Relaxed structures from a DFT study of these cases:
- an inhibitor layer of butanethiol (bound by BuSH → C4H9S* + H*) on bare CoSi2(111), ending in a Si-Co-Si trilayer
- a full inhibitor layer of butanethiol (bound by BuSH → C4H9S* + H*) on bare CoSi2(111), ending in a Si-Co-Si trilayer

They can include metastable forms and reference structures, such as a clean host or a free molecule. Learned potentials proposed many of the starting structures, and made any amorphous part.

A slab (C12Co27H30S3Si54), relaxed in r2SCAN+rVV10 with the first 27 atoms held:
126
Lattice="11.2586 0 0 -5.6293 9.7502 0 0 0 27.5" pbc="T T F"
Si 0 0 6
Si 3.753 0 6
Si 7.506 0 6
Si -1.876 3.25 6
Si 1.876 3.25 6
Si 5.629 3.25 6
Si -3.753 6.5 6
Si 0 6.5 6
Si 3.753 6.5 6
Co 0 2.167 6.766
Co 3.753 2.167 6.766
Co 7.506 2.167 6.766
Co -1.876 5.417 6.766
Co 1.876 5.417 6.766
Co 5.629 5.417 6.766
Co -3.753 8.667 6.766
Co 0 8.667 6.766
Co 3.753 8.667 6.766
Si 1.876 1.083 7.532
Si 5.629 1.083 7.532
Si 9.382 1.083 7.532
Si 0 4.333 7.532
Si 3.753 4.333 7.532
Si 7.506 4.333 7.532
Si -1.876 7.583 7.532
Si 1.876 7.583 7.532
Si 5.629 7.583 7.532
Si 0.004 2.158 9.03
Si 3.757 2.167 9.035
Si 7.491 2.153 9.027
Si -1.865 5.43 9.029
Si 1.873 5.432 9.027
Si 5.617 5.417 9.035
Si -3.764 8.672 9.038
Si 0.013 8.667 9.027
Si 3.739 8.684 9.024
Co 0.007 4.332 9.833
Co 7.514 4.323 9.812
Co -1.874 7.607 9.848
Co 1.892 1.077 9.874
Co 5.63 1.066 9.881
Co 9.367 1.084 9.863
Co 3.74 4.341 9.856
Co 1.893 7.595 9.878
Co 5.603 7.591 9.861
Si -0.004 0.007 10.636
Si 1.875 3.248 10.638
Si -1.874 3.257 10.609
Si 5.629 3.253 10.606
Si -3.753 6.499 10.565
Si 0.001 6.507 10.616
Si 3.761 0.001 10.685
Si 3.745 6.489 10.67
Si 1.874 9.748 10.683
Si 1.905 1.057 12.135
Si 9.333 1.129 12.109
Si 3.742 4.34 12.131
Si -0.012 4.352 12.074
Si 7.532 4.358 12.066
Si -1.898 7.602 12.119
Si 1.909 7.597 12.15
Si 5.571 7.586 12.127
Si 5.633 1.078 12.157
Co 7.475 6.516 12.849
Co 5.637 3.251 12.904
Co -0.001 6.492 12.94
Co -0.019 0.043 12.988
Co 1.858 3.231 13.023
Co -1.871 3.287 12.986
Co 3.774 0.014 13.136
Co 3.746 6.449 13.092
Co 1.884 9.748 13.109
Si -0.031 2.188 13.468
Si 3.802 2.232 13.522
Si 1.824 5.395 13.492
Si 5.712 5.362 13.516
Si -1.918 5.481 13.518
Si 0.015 8.597 13.483
Si 3.779 8.675 13.544
Si 7.485 2.292 13.584
Si -3.84 8.602 13.56
H -0.069 0.742 14.413
H -1.25 2.941 14.404
H 1.173 2.947 14.418
S 7.743 0.854 15.23
S 3.998 7.296 15.239
S -2.533 9.119 15.244
H 5.417 1.309 15.578
H 1.799 1.374 15.552
H 1.616 7.482 15.595
C 2.257 0.662 16.233
C 6.2 0.899 16.22
H 2.246 5.139 16.234
C 2.467 7.277 16.248
H -0.31 5.197 16.426
H 0.316 9.611 16.459
H -5.177 9.317 16.588
H -0.357 6.934 16.65
H 3.054 1.182 16.776
H -0.902 1.774 16.763
H 0.522 2.812 16.824
C 2.327 5.947 16.973
H 2.58 8.103 16.956
C 1.243 0.041 17.181
H 6.732 2.742 17.176
C -0.224 5.986 17.177
C -0.137 2.184 17.429
C 6.406 1.738 17.469
H 3.241 5.752 17.543
H -3.905 8.995 17.758
H -1.059 5.879 17.873
C 1.113 5.905 17.903
H 8.355 0.979 17.966
H 5.43 1.862 17.957
C 0.63 1.07 18.134
H -0.637 2.837 18.147
C 7.391 1.133 18.463
H 1.158 4.972 18.474
H 1.192 6.716 18.638
H 7.033 0.14 18.758
H -0.043 0.542 18.817
H 1.42 1.503 18.758
H 7.96 2.992 19.416
C 7.587 2.003 19.695
H 6.646 2.145 20.231
H 8.303 1.56 20.389
